Relaxed structures from a DFT study of N on O's site at the threading screw (c-type) dislocation in ZnO (P63mc)

They can include metastable forms and reference structures, such as a clean host or a free molecule. Learned potentials proposed many of the starting structures, and made any amorphous part.

Carriers that the clean core traps (336 O and 336 Zn atoms, charge -2), relaxed in r2SCAN:
672
Lattice="17.7143 -19.567 2.6031 20.9673 19.567 -2.603 0 0 10.4225" pbc="T T T"
O 27.647 12.123 -1.485
O 18.047 12.106 -1.395
O 16.454 14.872 -1.39
O 21.232 12.128 -1.261
O 24.444 12.13 -1.292
O 19.616 14.961 -1.158
Zn 14.754 10.241 -1.062
O 22.835 14.953 -1.098
Zn 16.396 7.48 -0.852
Zn 27.699 10.242 -0.908
Zn 16.376 12.988 -0.855
Zn 26.091 7.434 -0.773
Zn 18.004 10.238 -0.788
O 21.215 17.766 -0.835
Zn 19.614 7.439 -0.664
Zn 21.229 10.247 -0.672
Zn 24.466 10.246 -0.711
Zn 26.088 13.044 -0.7
Zn 17.994 4.652 -0.576
Zn 22.856 7.443 -0.637
Zn 22.844 13.047 -0.591
Zn 19.604 13.057 -0.645
Zn 17.961 15.851 -0.552
Zn 24.497 4.639 -0.531
Zn 21.239 4.654 -0.474
Zn 21.215 15.84 -0.402
Zn 19.631 1.88 -0.23
Zn 22.879 1.874 -0.22
O 5.119 4.65 -0.105
O 32.282 1.886 0.006
Zn 24.446 -0.892 0.131
Zn 1.86 0.902 0.098
Zn 5.105 0.891 0.099
Zn 37.282 0.896 0.137
O 8.299 4.771 0.091
Zn 14.601 -0.885 0.188
Zn 8.307 0.847 0.194
Zn 33.937 0.888 0.244
O 9.765 2.124 0.174
O 34.024 4.656 0.227
Zn 27.646 -0.846 0.251
O 9.99 7.455 0.424
Zn 16.348 -3.66 0.524
Zn 6.721 3.664 0.505
O 11.454 -4.642 0.621
Zn 26.057 -3.663 0.556
O 11.646 4.644 0.607
O 11.596 10.256 0.57
O 30.98 -4.648 0.69
O 30.801 4.65 0.705
Zn 30.87 -1.537 0.818
Zn 11.539 1.534 0.753
O 13.214 7.464 0.79
Zn 27.606 -6.575 0.95
Zn 13.13 -3.584 0.862
Zn 32.476 3.586 0.935
Zn 9.826 3.918 0.929
Zn 8.278 6.575 0.862
O 29.239 7.451 0.921
O 14.81 10.274 0.919
Zn 29.158 -3.921 1.001
O 8.275 -4.613 1.093
O 32.78 -1.992 1.147
O 13.446 1.992 1.082
O 14.836 4.695 1.141
O 16.428 7.47 1.127
O 27.629 10.246 1.07
O 16.4 13.109 1.119
Zn 11.564 -6.494 1.247
O 9.953 -1.714 1.203
O 27.624 4.618 1.169
Zn 11.539 6.522 1.222
O 26.029 7.44 1.204
O 18.02 10.282 1.189
Zn 30.868 -6.519 1.326
O 29.295 1.719 1.272
O 19.615 7.44 1.314
O 22.827 7.444 1.343
O 21.22 10.271 1.307
O 24.428 10.272 1.267
O 19.613 13.105 1.334
O 26.034 13.091 1.282
Zn 9.95 -9.32 1.387
O 5.094 -4.614 1.408
O 17.997 4.61 1.404
Zn 30.917 6.494 1.354
Zn 13.139 9.337 1.389
O 22.822 13.088 1.387
O 17.989 15.926 1.427
Zn 9.97 -3.69 1.511
O 21.218 4.618 1.506
O 24.441 4.617 1.452
Zn 29.302 9.314 1.543
Zn 8.347 -6.51 1.618
O 6.705 -1.809 1.583
O 26.05 1.812 1.633
Zn 29.317 3.693 1.587
Zn 14.735 12.139 1.551
O 21.208 15.896 1.576
Zn 32.482 -3.821 1.732
O 3.488 -1.807 1.743
O 35.692 -1.765 1.714
O 16.358 1.769 1.666
Zn 13.148 3.824 1.657
Zn 27.695 6.509 1.713
Zn 14.755 6.585 1.658
Zn 16.367 9.349 1.707
O 19.596 1.805 1.752
O 22.835 1.809 1.762
Zn 26.062 9.31 1.808
Zn 17.969 12.145 1.836
Zn 27.662 12.083 1.754
Zn 16.308 14.965 1.802
Zn 17.974 6.518 1.907
Zn 19.595 9.324 1.895
Zn 22.833 9.324 1.933
Zn 24.447 12.123 1.939
Zn 6.754 -3.74 2.007
Zn 16.338 3.721 1.998
Zn 21.216 6.524 2.014
Zn 24.457 6.521 1.959
Zn 21.203 12.128 1.968
O 17.931 -0.994 2.088
O 21.205 -0.981 2.081
O 24.467 -0.985 2.119
O 1.86 0.984 2.081
O 5.125 0.986 2.087
O 37.269 0.999 2.121
Zn 26.096 3.741 2.065
Zn 19.561 14.935 2.076
Zn 22.82 14.914 2.131
Zn 3.5 -3.733 2.175
O 14.568 -1.05 2.222
O 8.351 1.015 2.195
Zn 19.588 3.733 2.182
Zn 22.84 3.733 2.198
O 27.688 -1.011 2.25
Zn 33.972 -0.955 2.347
Zn 8.264 -0.926 2.276
Zn 11.07 -0.645 2.255
Zn 30.412 0.646 2.32
Zn 27.606 0.93 2.334
Zn 14.636 0.958 2.287
O 33.908 1.053 2.277
O 19.577 -14.916 2.441
O 19.579 -3.754 2.37
O 22.833 -3.753 2.393
Zn 5.117 -0.956 2.443
Zn 21.179 17.697 2.387
O 16.309 -14.918 2.531
O 16.326 -3.755 2.503
O 26.083 -3.755 2.547
Zn 1.874 -0.947 2.491
Zn 37.305 -0.941 2.491
Zn 17.965 0.946 2.458
Zn 21.214 0.949 2.492
Zn 24.458 0.956 2.477
O 6.747 3.756 2.496
O 17.957 -12.134 2.634
O 21.205 -12.122 2.606
O 19.585 -9.328 2.644
O 17.966 -6.53 2.614
O 21.204 -6.53 2.561
O 24.421 -12.084 2.728
O 22.817 -9.31 2.678
O 24.454 -6.536 2.662
O 11.546 1.121 2.7
O 14.715 -12.115 2.821
O 16.351 -9.339 2.76
O 14.726 -6.572 2.819
Zn 19.571 -1.83 2.803
Zn 22.827 -1.828 2.825
O 30.877 -1.123 2.762
Zn 3.491 1.827 2.807
O 8.346 6.566 2.839
O 26.07 -9.338 2.868
O 27.676 -6.564 2.927
O 13.08 -3.798 2.85
Zn 16.297 -1.807 2.854
Zn 6.714 1.824 2.916
Zn 35.64 1.808 2.902
O 9.949 3.848 2.882
O 32.428 3.802 2.923
Zn 17.96 -15.884 3.013
Zn 21.199 -15.89 2.996
O 13.101 -9.318 3.022
O 29.28 -3.849 2.953
Zn 26.049 -1.822 2.963
O 9.989 9.316 3.024
O 11.468 -12.112 3.129
Zn 17.976 -4.622 3.125
Zn 21.201 -4.625 3.068
Zn 5.096 4.63 3.116
Zn 14.725 -15.905 3.18
Zn 19.589 -13.088 3.187
Zn 22.806 -13.087 3.236
Zn 19.595 -7.446 3.233
O 11.49 -6.507 3.228
Zn 24.428 -4.627 3.155
Zn 9.819 1.915 3.221
O 11.601 6.494 3.205
Zn 16.361 -13.092 3.29
Zn 17.99 -10.279 3.305
Zn 21.2 -10.265 3.27
Zn 22.807 -7.43 3.263
O 30.926 -6.495 3.309
Zn 14.777 -4.672 3.321
Zn 29.15 -1.915 3.283
O 30.846 6.512 3.335
Zn 24.398 -10.236 3.393
O 9.881 -9.31 3.365
Zn 16.393 -7.461 3.354
Zn 13.196 -1.934 3.41
Zn 8.252 4.678 3.396
Zn 34.127 4.669 3.393
O 13.207 9.291 3.368
Zn 13.141 -13.076 3.537
Zn 14.767 -10.26 3.49
Zn 26.008 -7.46 3.451
Zn 27.581 -4.673 3.466
O 9.764 -3.838 3.481
Zn 32.541 1.935 3.475
O 29.245 9.317 3.523
O 14.817 12.109 3.527
Zn 27.642 -10.242 3.648
Zn 13.166 -7.45 3.65
O 8.247 -6.547 3.598
O 13.145 3.586 3.626
O 29.12 3.84 3.558
O 14.791 6.459 3.632
Zn 9.925 7.445 3.642
O 32.472 -3.583 3.701
O 27.606 6.552 3.694
O 16.412 9.287 3.684
O 27.629 12.111 3.733
Zn 11.551 -10.264 3.799
Zn 29.247 -7.431 3.757
Zn 11.544 -4.62 3.819
O 26.021 9.325 3.786
Zn 11.54 10.258 3.805
O 18.022 12.116 3.812
O 16.432 14.947 3.775
Zn 30.805 -4.631 3.941
Zn 11.477 4.637 3.86
Zn 30.897 4.62 3.905
O 18.004 6.465 3.885
O 24.424 6.48 3.94
O 19.621 9.293 3.872
O 22.827 9.306 3.912
O 21.225 12.127 3.949
O 24.436 12.145 3.918
Zn 9.949 -7.454 4.015
O 6.673 -3.648 3.997
O 11.345 -1.38 3.97
O 30.696 1.37 4.039
O 16.377 3.646 3.976
O 21.218 6.482 3.992
Zn 13.124 7.439 4.038
O 26.027 3.65 4.054
Zn 29.305 7.447 4.136
O 19.612 14.95 4.059
O 22.836 14.957 4.112
O 3.458 -3.673 4.155
O 19.596 3.676 4.16
O 22.814 3.675 4.177
Zn 14.75 10.245 4.15
Zn 9.554 -2.14 4.349
O 8.173 -0.792 4.257
O 33.947 -0.832 4.346
O 14.621 0.84 4.287
O 27.524 0.791 4.317
Zn 12.78 1.725 4.344
Zn 14.692 4.609 4.332
Zn 27.686 10.231 4.312
Zn 16.36 13.055 4.32
Zn 8.27 -4.761 4.375
Zn 32.105 -1.719 4.411
O 5.051 -0.877 4.423
O 17.943 0.889 4.435
Zn 28.905 2.137 4.414
Zn 16.351 7.433 4.355
Zn 26.044 7.479 4.446
Zn 17.978 10.242 4.412
O 21.219 17.761 4.369
O 1.839 -0.89 4.47
O 37.272 -0.883 4.468
O 21.191 0.892 4.471
O 24.403 0.876 4.457
Zn 27.621 4.758 4.452
Zn 19.586 7.44 4.542
Zn 21.212 10.247 4.538
Zn 24.445 10.265 4.502
Zn 26.08 13.056 4.513
Zn 5.096 -4.652 4.634
Zn 17.943 4.639 4.637
Zn 22.829 7.45 4.576
Zn 19.592 13.044 4.564
Zn 22.833 13.052 4.62
Zn 21.202 4.657 4.736
Zn 24.444 4.653 4.679
Zn 17.958 15.828 4.671
O 16.357 -1.875 4.843
O 19.603 -1.875 4.784
O 22.865 -1.878 4.807
Zn 35.58 -1.847 4.845
O 3.517 1.875 4.789
Zn 16.248 1.855 4.797
Zn 21.213 15.837 4.804
Zn 6.67 -1.871 4.903
O 26.159 -1.868 4.948
O 6.813 1.863 4.901
O 35.691 1.884 4.891
O 17.955 -15.807 4.994
O 21.209 -15.815 4.977
O 21.227 -4.649 5.049
Zn 3.459 -1.878 4.98
Zn 19.559 1.876 4.973
Zn 22.806 1.879 4.999
Zn 26.017 1.869 4.954
O 17.971 -4.648 5.104
O 24.494 -4.649 5.139
O 5.15 4.642 5.099
O 14.702 -15.81 5.159
O 19.595 -13.036 5.165
O 22.833 -13.03 5.217
O 21.218 -10.236 5.25
O 19.6 -7.443 5.212
O 22.847 -7.432 5.243
O 29.486 -1.889 5.216
O 10.143 1.88 5.153
O 16.345 -13.035 5.269
O 17.986 -10.257 5.283
O 16.383 -7.482 5.332
O 14.793 -4.768 5.301
Zn 17.985 -0.888 5.31
Zn 21.229 -0.899 5.309
Zn 24.488 -0.895 5.349
Zn 1.885 0.901 5.309
Zn 5.146 0.893 5.315
Zn 37.324 0.895 5.342
Zn 17.949 -17.733 5.423
O 24.452 -10.226 5.37
O 26.09 -7.453 5.428
O 27.747 -4.659 5.437
O 13.326 -2.12 5.385
Zn 14.784 -0.843 5.404
Zn 8.489 0.885 5.398
O 32.67 2.138 5.45
O 8.407 4.65 5.366
O 34.135 4.783 5.374
O 13.11 -12.994 5.512
O 14.733 -10.228 5.469
Zn 27.832 -0.889 5.457
Zn 34.123 0.852 5.463
O 13.102 -7.451 5.633
Zn 19.606 -3.675 5.604
Zn 22.844 -3.681 5.621
O 10.004 7.443 5.622
Zn 19.588 -14.941 5.673
O 29.338 -7.46 5.737
Zn 16.369 -3.661 5.715
Zn 6.742 3.66 5.736
Zn 16.357 -14.946 5.769
Zn 21.202 -12.119 5.838
O 11.494 -10.25 5.78
Zn 17.998 -6.478 5.84
Zn 21.214 -6.478 5.795
O 11.446 -4.639 5.817
Zn 26.079 -3.663 5.789
O 11.635 4.641 5.833
O 11.598 10.245 5.784
Zn 17.99 -12.138 5.868
Zn 19.601 -9.3 5.876
Zn 22.811 -9.285 5.916
Zn 24.444 -6.475 5.898
O 30.97 -4.652 5.915
O 30.791 4.656 5.904
Zn 14.78 -12.112 6.041
Zn 24.397 -12.098 5.974
Zn 16.403 -9.331 5.994
O 9.877 -7.455 5.998
Zn 11.553 -1.532 5.964
Zn 30.901 1.54 6.031
O 13.203 7.44 6.014
Zn 26.038 -9.307 6.1
Zn 14.813 -6.573 6.071
Zn 27.665 -6.494 6.145
Zn 13.265 -3.915 6.139
Zn 29.295 -3.588 6.145
Zn 9.959 3.584 6.074
Zn 8.332 6.491 6.057
O 29.23 7.48 6.119
O 14.81 10.247 6.128
Zn 32.611 3.927 6.215
Zn 13.164 -9.322 6.251
O 9.645 -1.988 6.293
O 14.815 4.612 6.305
O 16.412 7.436 6.331
O 27.644 10.29 6.291
O 16.451 13.013 6.299
Zn 11.559 -12.128 6.371
Zn 11.553 -6.517 6.43
O 8.255 -4.688 6.35
O 13.138 1.715 6.414
O 28.992 1.997 6.358
O 27.604 4.702 6.427
O 26.018 7.478 6.424
O 18.031 10.235 6.39
O 32.471 -1.718 6.48
Zn 11.524 6.493 6.459
Zn 30.903 6.527 6.54
O 19.621 7.426 6.522
O 21.229 10.264 6.518
O 24.431 10.286 6.48
O 19.631 13.087 6.545
O 26.052 13.109 6.492
Zn 9.953 -9.327 6.594
Zn 30.855 -6.496 6.564
O 5.092 -4.602 6.614
O 17.997 4.613 6.62
O 22.831 7.442 6.555
Zn 13.14 9.315 6.598
O 22.837 13.091 6.599
Zn 13.12 3.69 6.722
O 21.226 4.614 6.717
O 24.444 4.613 6.659
Zn 14.753 12.116 6.742
O 18.03 15.917 6.66
Zn 32.454 -3.693 6.795
O 35.717 -1.811 6.842
O 16.386 1.81 6.795
Zn 14.743 6.508 6.831
Zn 29.309 9.34 6.756
O 21.242 15.895 6.783
Zn 8.336 -6.579 6.867
Zn 9.943 -3.82 6.867
O 6.732 -1.764 6.876
O 26.08 1.77 6.927
Zn 29.29 3.825 6.945
Zn 16.365 9.317 6.908
O 3.493 -1.801 6.962
O 19.603 1.809 6.956
O 22.844 1.804 6.981
Zn 27.685 6.587 6.962
Zn 26.073 9.35 7.027
Zn 18.012 12.082 7.049
Zn 17.974 6.521 7.116
Zn 19.611 9.305 7.107
Zn 22.844 9.323 7.145
Zn 16.438 14.808 7.057
Zn 6.753 -3.717 7.207
Zn 16.337 3.74 7.219
Zn 21.223 6.518 7.225
Zn 24.462 6.519 7.171
Zn 21.227 12.12 7.182
Zn 24.469 12.138 7.151
O 17.967 -0.984 7.298
O 21.231 -0.981 7.293
O 24.502 -0.997 7.332
O 1.883 0.984 7.292
O 5.157 0.998 7.299
O 37.303 0.988 7.331
Zn 26.099 3.721 7.265
Zn 19.613 14.914 7.285
Zn 22.854 14.917 7.343
O 17.97 -17.686 7.405
Zn 3.5 -3.728 7.392
O 14.741 -1.013 7.405
O 8.522 1.053 7.433
Zn 19.593 3.734 7.388
Zn 22.847 3.73 7.414
O 27.864 -1.05 7.489
Zn 8.455 -0.955 7.499
Zn 34.158 -0.93 7.542
Zn 31.355 -0.646 7.531
Zn 12.022 0.646 7.467
Zn 14.828 0.927 7.487
O 34.08 1.011 7.462
O 22.851 -3.759 7.601
O 19.6 -3.75 7.584
Zn 27.801 0.959 7.558
Zn 21.25 17.692 7.606
O 16.341 -14.91 7.75
O 19.599 -14.917 7.653
O 16.346 -3.753 7.705
Zn 37.309 -0.954 7.687
Zn 1.873 -0.947 7.702
Zn 5.124 -0.943 7.668
Zn 21.218 0.95 7.703
Zn 24.468 0.944 7.703
Zn 17.974 0.958 7.655
O 6.762 3.756 7.715
O 17.977 -12.129 7.847
O 21.224 -12.128 7.818
O 17.98 -6.531 7.821
O 21.217 -6.535 7.773
O 26.102 -3.757 7.767
O 24.463 -12.128 7.95
O 19.598 -9.33 7.855
O 22.836 -9.325 7.893
O 24.462 -6.535 7.876
O 11.545 -1.119 7.911
O 14.756 -12.068 8.019
O 16.37 -9.323 7.971
O 14.748 -6.56 8.048
Zn 19.601 -1.825 8.019
Zn 22.856 -1.833 8.031
O 30.892 1.122 7.975
Zn 3.516 1.831 8.014
O 8.36 6.57 8.032
O 26.077 -9.346 8.076
O 27.695 -6.576 8.12
O 13.143 -3.845 8.092
O 29.343 -3.803 8.133
Zn 16.378 -1.821 8.127
Zn 26.131 -1.807 8.113
Zn 6.793 1.807 8.066
O 10.009 3.799 8.062
Zn 17.982 -15.885 8.227
Zn 21.221 -15.889 8.206
O 13.108 -9.305 8.231
Zn 35.718 1.823 8.174
O 32.49 3.851 8.167
O 9.982 9.312 8.236
Zn 17.997 -4.625 8.326
Zn 21.22 -4.629 8.28
Zn 5.111 4.62 8.337
Zn 14.745 -15.9 8.372
Zn 19.604 -13.088 8.399
O 11.482 -12.095 8.355
Zn 19.606 -7.447 8.444
O 11.491 -6.487 8.414
Zn 24.448 -4.624 8.377
Zn 13.273 -1.913 8.433
O 11.598 6.505 8.44
Zn 16.376 -13.083 8.496
Zn 22.823 -13.096 8.451
Zn 18.002 -10.277 8.52
Zn 21.212 -10.27 8.482
Zn 22.821 -7.44 8.473
O 30.926 -6.512 8.544
Zn 32.618 1.917 8.496
Zn 8.312 4.67 8.534
O 30.845 6.5 8.522
Zn 24.42 -10.267 8.597
O 9.885 -9.28 8.576
Zn 16.415 -7.455 8.581
Zn 26.025 -7.462 8.648
Zn 14.84 -4.673 8.606
Zn 27.645 -4.672 8.603
Zn 9.894 1.935 8.622
O 13.207 9.304 8.578
Zn 14.784 -10.226 8.707
Zn 29.228 -1.937 8.686
O 13.326 3.839 8.693
Zn 34.189 4.677 8.679
O 29.25 9.301 8.735
O 14.828 12.101 8.725
Zn 13.196 -12.987 8.767
O 8.3 -6.452 8.842
O 32.654 -3.841 8.765
O 9.947 -3.581 8.837
O 14.842 6.547 8.812
Zn 27.643 -10.261 8.856
Zn 13.167 -7.435 8.851
O 29.298 3.587 8.913
O 27.659 6.464 8.936
Zn 9.921 7.443 8.863
O 16.431 9.318 8.888
Zn 11.553 -10.238 9.013
Zn 29.248 -7.444 8.976
Zn 11.545 4.618 9.032
O 26.044 9.297 9.004
Zn 11.535 10.248 9.013
Zn 11.615 -4.631 9.07
Zn 30.876 -4.62 9.114
O 18.025 6.476 9.098
O 24.447 6.469 9.149
O 19.638 9.289 9.086
O 22.84 9.3 9.123
Zn 9.968 -7.429 9.248
O 6.714 -3.641 9.186
O 31.077 -1.378 9.247
O 11.745 1.383 9.181
O 16.417 3.649 9.209
O 26.069 3.646 9.243
Zn 30.965 4.636 9.155
O 21.239 6.479 9.204
Zn 13.14 7.449 9.23
O 3.493 -3.671 9.37
O 19.633 3.675 9.368
O 22.851 3.674 9.392
Zn 29.323 7.437 9.368
Zn 8.399 -4.603 9.543
O 8.47 -0.835 9.498
O 34.246 -0.793 9.525
O 14.917 0.793 9.47
Zn 6.739 -7.423 9.564
Zn 32.868 -2.14 9.627
Zn 10.312 -1.721 9.556
O 5.147 -0.886 9.645
O 27.821 0.837 9.557
O 18.039 0.879 9.635
Zn 29.662 1.724 9.625
Zn 13.536 2.141 9.561
Zn 27.75 4.608 9.619
Zn 14.82 4.76 9.588
O 1.898 -0.889 9.681
O 37.367 -0.874 9.666
O 21.252 0.892 9.682
O 24.499 0.886 9.68
Zn 5.148 -4.633 9.847
O 19.573 -1.873 10
O 22.834 -1.879 10.013
Zn 6.843 -1.85 10.008
O 3.487 1.877 9.996
O 16.277 -1.862 10.112
O 26.079 -1.881 10.101
O 6.734 1.879 10.055
Zn 16.42 1.872 10.115
Zn 26.191 1.852 10.059
O 17.968 -15.811 10.208
O 21.22 -15.811 10.186
Zn 3.531 -1.871 10.183
Zn 35.754 -1.868 10.163
O 35.61 1.867 10.159
O 17.94 -4.642 10.309
O 21.205 -4.649 10.26
O 14.718 -15.81 10.363
O 19.591 -13.031 10.378
O 22.829 -13.04 10.429
O 19.58 -7.438 10.424
O 24.462 -4.655 10.357
O 12.947 -1.88 10.365
O 16.346 -13.026 10.477
O 17.968 -10.24 10.498
O 21.207 -10.238 10.461
O 22.827 -7.437 10.452
Zn 17.944 -0.891 10.527
Zn 21.204 -0.899 10.521
Zn 17.975 -17.737 10.639
O 24.435 -10.243 10.573
O 26.046 -7.496 10.626
O 16.341 -7.438 10.557
O 27.635 -4.779 10.584
O 14.683 -4.649 10.576
O 13.126 -12.999 10.743
O 14.728 -10.219 10.685
O 29.099 -2.132 10.66
O 13.085 -7.443 10.831
Zn 19.584 -3.677 10.813
Zn 22.822 -3.68 10.834
Zn 19.599 -14.938 10.883
Zn 16.373 -14.936 10.97
Zn 21.204 -12.121 11.049
O 11.492 -10.247 10.991
O 29.321 -7.462 10.96
Zn 21.2 -6.478 11.005
Zn 17.989 -12.124 11.078
Zn 19.594 -9.297 11.087
Zn 22.804 -9.291 11.122
Zn 17.982 -6.47 11.059
Zn 24.426 -6.482 11.102
Zn 24.404 -12.117 11.172
Zn 16.387 -9.297 11.207
O 9.886 -7.444 11.224
Zn 14.793 -12.098 11.267
Zn 26.017 -9.339 11.311
Zn 14.756 -6.491 11.267
Zn 13.159 -9.306 11.464
Zn 11.555 -12.127 11.572
O 17.938 -17.688 12.621
